Relaxed structures from a DFT study of these cases:
- an O vacancy with added 2 H near the interface of Al2O3 on Si(001)
- an O vacancy near the interface of Al2O3 on Si(001)

They can include metastable forms and reference structures, such as a clean host or a free molecule. Learned potentials proposed many of the starting structures, and made any amorphous part.

A periodic cell (Al54H6O92Si104), relaxed in r2SCAN:
256
Lattice="10.8885 0 0 0 10.8885 0 0.0498 0.3116 31.9149" pbc="T T T"
O 1.438 4.247 0.033
O 4.032 7.102 0.11
Si 0.225 5.296 0.521
Si 5.106 5.933 0.54
Si 6.005 10.425 0.503
Si 8.366 2.58 0.557
Si 7.738 8.765 0.642
Si 10.689 0.44 0.686
Si 2.558 3.197 0.682
Si 3.039 8.258 0.725
Si 6.861 1.34 1.843
Si 1.374 6.964 1.801
Si 6.805 6.981 1.842
Si 1.433 1.555 1.946
Si 9.56 4.17 1.875
Si 9.49 9.701 1.887
Si 4.099 4.346 1.974
Si 4.311 9.683 2.006
Si 5.512 2.849 3.145
Si 2.841 0.166 3.227
Si 8.204 5.599 3.16
Si 0.034 8.321 3.17
Si 8.204 0.144 3.348
Si 0.009 2.861 3.313
Si 2.704 5.666 3.303
Si 5.544 8.276 3.374
Si 6.853 4.228 4.537
Si 1.417 9.686 4.543
Si 4.152 1.551 4.59
Si 1.38 4.256 4.634
Si 9.556 6.968 4.556
Si 9.566 1.511 4.676
Si 4.103 6.967 4.665
Si 6.88 9.652 4.704
Si 5.491 5.573 5.941
Si 0.073 0.138 5.956
Si 5.489 0.173 5.975
Si 2.769 2.888 5.957
Si 8.194 2.905 5.967
Si 0.021 5.625 5.961
Si 8.246 8.295 6.008
Si 2.75 8.352 5.969
Si 1.413 1.514 7.323
Si 6.846 1.537 7.334
Si 4.131 4.24 7.314
Si 9.56 4.26 7.328
Si 6.846 6.936 7.328
Si 1.398 6.981 7.323
Si 4.115 9.701 7.329
Si 9.607 9.682 7.331
Si 2.762 0.158 8.694
Si 8.233 0.168 8.666
Si 0.036 2.88 8.675
Si 5.478 2.896 8.682
Si 2.777 5.609 8.662
Si 8.211 5.603 8.701
Si 0.059 8.338 8.695
Si 5.484 8.326 8.672
Si 4.121 1.531 10.027
Si 6.851 4.238 10.048
Si 1.405 4.254 10.017
Si 4.133 6.957 10.046
Si 9.572 6.995 10.036
Si 6.867 9.697 10.016
Si 9.564 1.525 10.065
Si 1.403 9.69 10.068
Si 0.032 0.157 11.432
Si 5.524 0.201 11.355
Si 2.748 2.877 11.373
Si 8.177 2.875 11.429
Si 0.045 5.628 11.364
Si 5.537 5.625 11.408
Si 2.756 8.304 11.402
Si 8.221 8.353 11.401
Si 4.172 9.703 12.644
Si 4.174 4.203 12.681
Si 9.537 4.309 12.706
Si 1.379 1.548 12.769
Si 6.833 1.508 12.832
Si 1.377 6.952 12.781
Si 6.908 6.994 12.793
Si 9.546 9.698 12.816
Si 2.823 5.535 13.998
Si 5.525 8.416 14.047
Si 2.812 11.011 13.998
Si 10.826 2.946 14.062
Si 8.183 0.153 14.231
Si 5.447 2.891 14.168
Si 8.272 5.636 14.19
Si 10.869 8.294 14.173
Si 4.148 6.998 15.245
Si 1.441 4.205 15.353
Si 1.425 9.713 15.352
Si 4.054 1.464 15.479
Si 9.466 1.66 15.538
Si 6.835 4.281 15.496
Si 6.815 9.652 15.609
Si 9.6 6.953 15.711
Si 0.449 0.627 16.439
H 6.769 1.503 16.541
Si 2.155 2.296 16.552
Si 2.695 8.193 16.593
Si 5.669 5.943 16.652
Si 5.706 0.476 16.821
Si 0.563 5.832 16.771
Si 8.277 3.185 16.999
Si 7.947 8.117 17.035
O 1.597 7.071 17.145
H 9.319 4.194 17.331
O 6.788 6.962 17.364
H 4.879 5.363 17.76
O 3.623 8.785 17.763
H 0.209 0.308 17.875
O 2.234 2.406 18.214
O 0.568 5.076 18.235
O 8.452 8.796 18.41
O 5.673 0.551 18.495
O 7.615 2.795 18.495
Al 7.218 1.148 19.324
Al 1.179 3.639 19.289
Al 1.812 0.911 19.351
O 1.667 10.08 19.401
O 8.895 0.598 19.475
Al 3.663 8.543 19.472
O 2.601 4.696 19.657
O 0.476 2.051 19.774
O 7.908 5.579 19.787
Al 1.233 6.086 19.756
O 5.326 7.678 19.78
O 5.551 4.665 19.877
Al 8.646 9.687 19.939
O 2.272 7.558 20.011
Al 6.281 6.246 20.053
O 10.71 7.212 20.072
Al 7.284 3.76 20.193
Al 4.879 0.603 20.404
O 3.188 1.268 20.411
Al 0.876 8.808 20.377
O 6.233 2.087 20.469
O 4.42 9.772 20.501
O 6.974 10.372 20.466
Al 9.886 1.579 20.598
O 0.336 4.681 20.586
Al 9.105 6.642 20.613
Al 3.997 4.449 20.651
O 10.191 9.659 20.804
Al 5.986 8.939 20.931
O 8.836 2.968 20.964
O 8.074 8.133 21.035
O 4.225 3.166 21.829
O 6.202 6.498 21.834
O 3.466 5.57 22.015
O 10.562 0.931 22.102
Al 3.061 1.828 22.112
O 6.921 4.003 22.079
O 1.391 9.185 22.128
O 5.067 0.796 22.239
Al 10.518 4.642 22.162
O 9.089 5.712 22.154
Al 5.839 2.503 22.337
O 1.708 3.09 22.366
Al 10.668 10.018 22.551
O 6.208 9.16 22.728
Al 8.395 3.096 22.838
Al 4.734 6.494 22.781
Al 8.222 8.421 22.859
O 7.398 1.66 22.985
Al 2.283 4.642 22.975
Al 6.697 10.928 23.011
O 0.823 5.65 23.071
Al 7.25 5.555 23.104
O 10.011 8.256 23.142
O 10.148 3.253 23.21
O 4.017 7.995 23.232
O 2.161 0.844 23.26
Al 0.567 1.954 23.336
O 8.377 10.177 23.315
Al 2.446 8.76 23.425
O 5.522 5.572 24.041
Al 0.06 7.015 23.98
O 7.682 7.141 23.953
O 5.359 2.738 24.144
O 8.055 4.33 24.246
Al 4.978 9.187 24.308
O 10.855 10.631 24.304
O 3.033 4.159 24.477
O 1.5 7.838 24.607
O 5.786 10.793 24.618
O 3.199 9.756 24.734
Al 4.784 4.231 24.801
Al 9.21 10.412 24.886
Al 2.013 0.401 25.023
Al 5.027 1.365 25.171
O 0.997 2.104 25.168
O 10.282 6.137 25.354
Al 8.891 5.048 25.582
Al 7.408 7.655 25.641
O 5.714 8.251 25.645
O 3.361 1.531 25.65
O 8.595 8.988 25.749
Al 2.303 3.125 25.834
O 8.579 0.561 26.208
Al 2.016 8.441 26.233
O 7.725 6.066 26.433
O 1.434 10.214 26.474
O 5.822 1.941 26.649
O 4.52 4.339 26.561
O 1.856 4.881 26.597
O 9.881 4.201 26.802
O 3.476 7.422 26.782
Al 0.288 5.732 26.929
Al 3.4 5.691 27.103
Al 7.352 1.325 27.181
O 0.808 7.507 27.202
Al 5.2 8.091 27.428
Al 8.233 9.715 27.395
O 2.731 2.847 27.729
Al 4.72 2.848 27.746
O 7.233 8.258 27.693
Al 0.403 10.829 27.78
Al 9.666 2.955 27.982
O 9.936 9.695 28.009
O 7.953 2.63 28.156
Al 7.609 6.557 28.165
O 7.063 10.856 28.243
O 10.618 1.504 28.328
O 5.647 6.51 28.267
O 4.683 9.415 28.373
O 9.434 6.863 28.521
Al 10.649 8.101 28.512
O 0.505 5.21 28.694
O 4.412 1.335 28.832
Al 1.898 4.171 28.85
O 3.315 5.247 28.878
Al 2.684 1.514 28.968
O 5.604 3.752 29.007
O 1.787 10.911 28.962
Al 5.45 10.735 29.134
O 7.956 5.201 29.289
Al 5.005 5.38 29.442
Al 7.298 3.609 29.533
Al 9.802 5.388 29.619
O 9.882 3.491 29.674
O 1.627 2.68 29.89
O 0.574 8.54 29.919
Al 10.836 2.063 30.184
Al 1.387 9.919 30.402
O 5.71 10.895 30.849
O 0.37 0.413 31.034
O 5.544 5.57 31.048
O 7.536 3.148 31.161
O 10.271 6.003 31.167
H 8.204 8.704 31.17
H 3.422 2.892 31.512
O 2.621 9.63 31.521
O 9.787 1.991 31.89

A periodic cell (Al54H6O92Si104, charge +2), relaxed in r2SCAN:
256
Lattice="10.8885 0 0 0 10.8885 0 0.0498 0.3116 31.9149" pbc="T T T"
O 4.112 7.119 0.06
Si 0.247 5.377 0.509
Si 5.178 5.961 0.548
Si 6.063 10.415 0.505
Si 8.394 2.565 0.566
Si 2.629 3.256 0.585
Si 7.804 8.77 0.597
Si 10.722 0.417 0.676
Si 3.116 8.285 0.652
Si 6.904 1.328 1.843
Si 9.652 4.138 1.843
Si 1.463 6.993 1.762
Si 6.891 6.991 1.812
Si 1.488 1.594 1.852
Si 4.137 4.377 1.942
Si 9.544 9.68 1.867
Si 4.368 9.68 1.981
Si 5.55 2.85 3.096
Si 8.291 5.593 3.104
Si 0.098 8.316 3.132
Si 2.901 0.197 3.152
Si 8.266 0.127 3.318
Si 0.095 2.852 3.281
Si 2.753 5.673 3.275
Si 5.611 8.268 3.336
Si 4.213 1.549 4.539
Si 6.922 4.221 4.464
Si 9.633 6.953 4.509
Si 1.489 9.697 4.47
Si 9.643 1.489 4.621
Si 1.45 4.25 4.598
Si 4.178 6.957 4.619
Si 6.949 9.636 4.662
Si 0.149 0.122 5.899
Si 5.561 0.165 5.906
Si 2.843 2.881 5.908
Si 8.263 2.888 5.886
Si 0.091 5.614 5.91
Si 5.57 5.558 5.879
Si 2.823 8.354 5.894
Si 8.321 8.277 5.951
Si 9.63 4.233 7.244
Si 1.483 6.971 7.248
Si 4.2 9.688 7.246
Si 1.493 1.495 7.257
Si 6.929 1.517 7.258
Si 4.219 4.222 7.252
Si 6.927 6.914 7.26
Si 9.691 9.658 7.265
Si 2.858 0.137 8.608
Si 8.315 0.145 8.588
Si 0.107 2.861 8.586
Si 5.568 2.87 8.607
Si 2.863 5.598 8.585
Si 8.294 5.569 8.615
Si 0.147 8.315 8.621
Si 5.563 8.309 8.585
Si 4.214 1.501 9.943
Si 1.482 4.23 9.918
Si 9.668 6.943 9.938
Si 6.953 9.662 9.927
Si 9.656 1.498 9.975
Si 6.942 4.209 9.961
Si 4.223 6.945 9.961
Si 1.518 9.659 9.969
Si 0.162 0.134 11.304
Si 5.61 0.159 11.266
Si 2.822 2.848 11.261
Si 8.278 2.853 11.335
Si 0.148 5.6 11.285
Si 5.628 5.603 11.3
Si 2.849 8.276 11.33
Si 8.305 8.285 11.279
Si 4.226 4.205 12.54
Si 9.648 4.271 12.619
Si 9.706 9.608 12.608
Si 4.265 9.67 12.575
Si 1.489 1.512 12.674
Si 6.93 1.478 12.71
Si 1.486 6.909 12.713
Si 7.005 6.935 12.697
Si 5.624 8.351 13.945
Si 2.913 10.992 13.933
Si 0.075 2.924 13.967
Si 5.489 2.893 13.989
Si 2.929 5.503 13.953
Si 8.374 10.95 13.959
Si 8.386 5.589 14.103
Si 0.082 8.257 14.071
Si 4.276 6.949 15.219
Si 9.627 1.52 15.323
Si 1.553 4.158 15.321
Si 6.881 4.25 15.339
Si 1.535 9.65 15.268
Si 4.159 1.487 15.387
Si 7.05 9.596 15.352
Si 9.705 6.919 15.619
Si 6.097 0.589 16.325
Si 0.58 0.56 16.387
Si 7.705 2.359 16.432
Si 2.794 8.146 16.541
Si 2.25 2.261 16.57
Si 5.797 5.888 16.628
Si 0.649 5.802 16.711
Si 8.068 8.092 16.944
O 1.702 7.019 17.111
O 6.891 6.964 17.271
O 3.628 8.841 17.738
H 0.299 0.277 17.844
H 5.08 5.285 17.774
O 6.051 0.238 18.043
O 7.787 2.51 18.196
O 0.538 5.066 18.19
O 2.182 2.369 18.251
O 8.534 8.761 18.332
H 5.571 10.308 18.26
H 8.715 2.613 18.45
Al 1.638 0.903 19.348
Al 1.044 3.652 19.299
Al 7.173 0.878 19.39
Al 3.294 8.893 19.434
O 8.887 0.51 19.487
O 1.734 10.017 19.471
O 0.3 2.063 19.733
O 2.454 4.686 19.788
Al 1.157 6.087 19.763
O 7.779 5.472 19.881
O 5.227 7.762 19.944
Al 8.653 9.493 19.935
O 5.421 4.719 20.021
O 2.197 7.588 20.035
O 10.657 7.184 20.116
O 6.016 1.998 20.151
Al 6.212 6.332 20.193
O 4.389 10.12 20.237
Al 7.042 3.783 20.39
O 7.011 10.219 20.377
O 0.054 4.708 20.519
Al 0.794 8.735 20.476
O 2.829 1.349 20.6
Al 9.754 1.539 20.637
Al 4.569 0.961 20.696
Al 9.131 6.39 20.69
Al 3.867 4.473 20.782
O 10.176 9.631 20.818
O 8.584 2.855 20.927
Al 5.74 9.128 20.917
O 8.176 7.964 21.059
O 4.111 3.05 21.865
O 6.199 6.457 21.964
O 10.456 0.901 22.097
O 3.459 5.573 22.147
Al 2.567 2.121 22.18
O 6.755 3.934 22.2
O 1.332 9.226 22.2
O 5.137 0.825 22.343
O 1.488 3.489 22.305
Al 10.655 4.491 22.258
O 9.064 5.496 22.256
Al 10.561 10.009 22.573
Al 5.702 2.526 22.677
O 5.987 9.231 22.691
Al 8.215 8.331 22.841
Al 8.313 3.126 22.911
Al 4.729 6.519 22.889
O 7.344 1.67 23.122
O 0.751 5.765 23.136
Al 6.634 10.924 23.098
Al 2.228 4.826 23.174
Al 7.192 5.545 23.239
O 9.981 8.29 23.22
O 10.052 3.127 23.298
O 3.915 7.962 23.325
O 8.245 10.099 23.299
O 1.904 1.059 23.37
Al 2.371 8.758 23.502
Al 0.169 1.657 23.706
O 7.63 7.155 24.017
Al 10.864 7.05 24.107
O 5.466 5.57 24.159
O 7.982 4.315 24.348
Al 4.89 9.225 24.332
O 10.58 10.815 24.304
O 5.312 2.798 24.364
O 2.965 4.095 24.557
O 3.172 9.907 24.596
O 1.424 7.894 24.713
O 5.771 10.797 24.714
Al 8.976 10.44 24.917
Al 4.69 4.295 24.999
Al 2.075 0.441 25.12
Al 5.01 1.357 25.323
O 0.875 2.029 25.425
O 10.187 6.145 25.434
O 3.337 1.54 25.66
Al 8.799 5.072 25.687
Al 7.289 7.681 25.719
O 5.573 8.241 25.667
O 8.484 9.012 25.793
Al 2.186 3.131 25.995
O 8.441 0.605 26.238
Al 1.867 8.381 26.39
O 1.367 10.181 26.449
O 7.617 6.086 26.506
O 1.729 4.915 26.573
O 4.424 4.438 26.725
O 5.744 1.963 26.796
O 9.804 4.265 26.93
O 3.328 7.395 26.926
Al 0.209 5.698 27.036
Al 7.286 1.359 27.302
Al 3.181 5.646 27.303
O 0.637 7.493 27.28
Al 5.069 8.093 27.478
Al 8.138 9.73 27.456
O 2.748 2.796 27.708
O 7.11 8.279 27.689
Al 0.334 10.873 27.764
Al 4.602 2.865 27.863
O 9.863 9.732 28.029
Al 9.613 3 28.092
Al 7.482 6.593 28.245
O 7.904 2.66 28.258
O 6.997 10.863 28.319
O 10.519 1.514 28.391
O 5.554 6.559 28.383
O 4.58 9.468 28.365
Al 10.528 8.141 28.599
O 9.264 6.963 28.669
O 0.441 5.35 28.854
O 1.728 10.961 28.92
O 4.335 1.359 28.98
Al 2.599 1.595 28.984
O 5.511 3.776 29.092
O 3.181 5.266 29.11
Al 5.356 10.755 29.182
O 7.876 5.204 29.328
Al 4.927 5.4 29.532
Al 7.191 3.633 29.608
Al 9.67 5.458 29.692
O 9.89 3.546 29.762
Al 1.683 4.509 29.762
O 0.569 8.557 29.936
O 1.557 2.697 29.979
Al 10.775 2.03 30.206
Al 1.415 9.937 30.361
O 5.72 10.867 30.872
O 0.382 0.387 31.031
O 5.608 5.54 31.088
H 8.26 8.718 31.12
O 7.528 3.156 31.206
O 10.212 6.082 31.223
H 3.511 3.02 31.395
O 2.692 9.636 31.435
O 1.594 4.701 31.649
O 9.777 1.941 31.881

A periodic cell (Al54H6O92Si104, charge +2), relaxed in r2SCAN:
256
Lattice="10.8885 0 0 0 10.8885 0 0.0498 0.3116 31.9149" pbc="T T T"
O 4.106 7.116 0.059
Si 0.245 5.371 0.503
Si 5.17 5.955 0.543
Si 6.056 10.415 0.5
Si 8.389 2.561 0.558
Si 2.625 3.251 0.584
Si 7.798 8.769 0.597
Si 10.717 0.415 0.673
Si 3.11 8.282 0.651
Si 6.898 1.327 1.84
Si 9.646 4.135 1.839
Si 1.456 6.989 1.76
Si 6.883 6.988 1.81
Si 1.48 1.592 1.853
Si 4.131 4.375 1.943
Si 9.537 9.68 1.867
Si 4.362 9.679 1.979
Si 5.544 2.848 3.097
Si 8.285 5.591 3.103
Si 0.092 8.314 3.131
Si 2.895 0.194 3.154
Si 8.259 0.127 3.32
Si 0.087 2.851 3.282
Si 2.746 5.671 3.276
Si 5.604 8.267 3.336
Si 4.207 1.548 4.542
Si 6.916 4.221 4.466
Si 9.626 6.952 4.509
Si 1.481 9.695 4.473
Si 9.635 1.49 4.625
Si 1.443 4.249 4.6
Si 4.17 6.957 4.622
Si 6.942 9.636 4.665
Si 0.142 0.122 5.903
Si 5.554 0.165 5.912
Si 2.836 2.88 5.911
Si 8.255 2.889 5.892
Si 0.084 5.614 5.913
Si 5.563 5.557 5.883
Si 2.815 8.353 5.899
Si 8.316 8.277 5.954
Si 1.486 1.495 7.262
Si 6.921 1.519 7.266
Si 4.212 4.222 7.257
Si 9.622 4.235 7.251
Si 6.92 6.915 7.264
Si 1.474 6.97 7.255
Si 4.19 9.688 7.253
Si 9.684 9.658 7.271
Si 2.849 0.139 8.617
Si 8.307 0.145 8.594
Si 0.099 2.861 8.592
Si 5.558 2.871 8.618
Si 2.854 5.597 8.591
Si 8.285 5.573 8.623
Si 0.14 8.316 8.632
Si 5.555 8.311 8.59
Si 1.475 4.226 9.925
Si 9.655 6.95 9.949
Si 6.94 9.668 9.935
Si 4.205 1.499 9.957
Si 9.649 1.497 9.982
Si 6.933 4.214 9.972
Si 4.216 6.947 9.966
Si 1.511 9.661 9.984
Si 0.151 0.136 11.321
Si 5.602 0.162 11.286
Si 2.812 2.845 11.275
Si 8.263 2.846 11.34
Si 0.139 5.601 11.285
Si 5.615 5.609 11.312
Si 2.855 8.284 11.342
Si 8.29 8.296 11.292
Si 4.224 4.197 12.55
Si 9.641 4.262 12.611
Si 9.675 9.629 12.63
Si 4.266 9.673 12.609
Si 1.485 1.502 12.695
Si 6.917 1.484 12.734
Si 1.484 6.911 12.705
Si 6.982 6.954 12.711
Si 2.926 5.506 13.944
Si 0.059 2.917 13.969
Si 5.475 2.889 14.015
Si 5.624 8.367 14.003
Si 2.916 10.993 13.972
Si 8.357 10.973 14.007
Si 8.354 5.574 14.076
Si 0.082 8.27 14.05
Si 4.25 6.944 15.238
Si 1.554 4.147 15.296
Si 1.513 9.645 15.288
Si 4.182 1.472 15.433
Si 9.606 1.557 15.364
Si 6.875 4.253 15.353
Si 7.006 9.68 15.433
Si 9.71 6.888 15.551
Si 0.568 0.576 16.39
Si 7.689 2.394 16.501
Si 6.06 0.616 16.56
Si 2.252 2.267 16.562
Si 5.79 5.894 16.635
Si 2.738 8.107 16.556
Si 0.616 5.756 16.68
Si 8.068 8.057 16.821
O 1.644 6.976 17.152
O 6.91 6.976 17.265
O 3.57 8.777 17.747
H 5.106 5.308 17.806
H 0.292 0.308 17.853
O 5.992 0.378 18.165
O 2.15 2.401 18.242
O 0.465 5.015 18.154
O 7.8 2.655 18.259
O 8.764 8.601 18.35
H 8.716 2.854 18.496
H 9.534 8.015 18.603
Al 1.636 0.933 19.332
Al 1.021 3.671 19.287
Al 7.113 0.86 19.399
Al 3.296 8.89 19.433
O 8.842 0.482 19.518
O 1.718 10.043 19.452
Al 1.138 6.137 19.657
O 0.288 2.09 19.751
O 2.417 4.725 19.755
O 7.787 5.452 19.866
O 10.583 7.257 19.852
O 5.232 7.724 19.934
O 5.415 4.704 20.011
O 2.16 7.605 20.049
Al 8.617 9.527 20.055
Al 6.219 6.303 20.197
O 6.056 2.012 20.284
Al 7.047 3.75 20.372
O 4.314 10.048 20.357
O 6.981 10.185 20.422
O 10.881 4.848 20.514
Al 0.807 8.787 20.459
O 2.847 1.362 20.568
Al 9.74 1.537 20.639
Al 4.57 0.896 20.678
Al 9.189 6.303 20.658
Al 3.846 4.484 20.753
O 10.179 9.628 20.832
O 8.625 2.883 20.94
Al 5.701 9.084 20.931
O 8.218 7.939 21.044
O 4.091 3.081 21.863
O 6.212 6.458 21.962
O 10.44 0.89 22.098
O 3.455 5.594 22.114
Al 2.567 2.133 22.153
O 1.479 3.514 22.223
O 6.771 3.938 22.19
O 1.329 9.235 22.195
O 5.105 0.806 22.347
Al 10.655 4.497 22.263
O 9.069 5.506 22.268
Al 5.705 2.511 22.604
Al 10.555 10.003 22.592
O 5.989 9.203 22.703
Al 8.227 8.293 22.837
Al 8.317 3.113 22.906
Al 4.733 6.514 22.878
O 7.351 1.647 23.076
Al 2.235 4.826 23.135
O 0.756 5.762 23.142
Al 6.629 10.906 23.074
Al 7.192 5.526 23.234
O 9.992 8.273 23.215
O 10.064 3.126 23.303
O 3.913 7.95 23.328
O 8.255 10.074 23.273
O 1.895 1.084 23.353
Al 2.377 8.759 23.491
Al 0.16 1.647 23.709
O 7.635 7.134 24.021
O 5.462 5.559 24.145
Al 10.875 7.043 24.115
O 5.326 2.787 24.312
O 7.986 4.298 24.346
Al 4.898 9.218 24.325
O 10.573 10.807 24.307
O 2.954 4.079 24.52
O 3.181 9.919 24.571
O 1.43 7.901 24.708
O 5.791 10.787 24.705
Al 8.959 10.436 24.904
Al 4.685 4.269 24.962
Al 2.089 0.447 25.107
Al 5.025 1.358 25.283
O 0.88 2.015 25.425
O 10.188 6.141 25.436
O 3.352 1.548 25.635
Al 8.8 5.064 25.682
Al 7.286 7.67 25.715
O 5.572 8.234 25.666
O 8.471 9.01 25.783
Al 2.191 3.128 25.979
O 8.445 0.611 26.221
Al 1.871 8.377 26.387
O 1.382 10.179 26.44
O 7.618 6.076 26.503
O 1.732 4.909 26.556
O 4.416 4.419 26.691
O 5.748 1.963 26.766
O 9.807 4.256 26.924
O 3.33 7.388 26.92
Al 0.213 5.689 27.031
Al 7.284 1.354 27.284
Al 3.188 5.635 27.285
O 0.641 7.487 27.275
Al 5.068 8.084 27.474
Al 8.137 9.72 27.45
O 2.746 2.785 27.694
O 7.113 8.27 27.689
Al 0.339 10.868 27.749
Al 4.602 2.854 27.837
O 9.866 9.724 28.012
Al 9.614 2.989 28.083
O 7.904 2.65 28.248
Al 7.483 6.583 28.24
O 6.996 10.858 28.302
O 10.52 1.505 28.384
O 5.553 6.546 28.373
O 4.582 9.454 28.368
Al 10.527 8.135 28.591
O 9.267 6.953 28.661
O 0.444 5.341 28.847
O 1.727 10.954 28.914
O 4.338 1.35 28.959
Al 2.602 1.588 28.972
O 5.511 3.767 29.072
O 3.182 5.253 29.093
Al 5.358 10.748 29.173
O 7.875 5.196 29.324
Al 4.926 5.388 29.521
Al 7.189 3.622 29.596
Al 9.671 5.449 29.684
O 9.89 3.537 29.753
Al 1.686 4.501 29.753
O 0.562 8.554 29.933
O 1.561 2.69 29.971
Al 10.778 2.023 30.198
Al 1.411 9.932 30.356
O 5.72 10.867 30.865
O 0.38 0.383 31.029
O 5.595 5.531 31.083
H 8.255 8.717 31.121
O 7.524 3.148 31.196
O 10.211 6.073 31.215
H 3.509 3.01 31.4
O 2.685 9.632 31.432
O 1.593 4.694 31.643
O 9.774 1.938 31.876
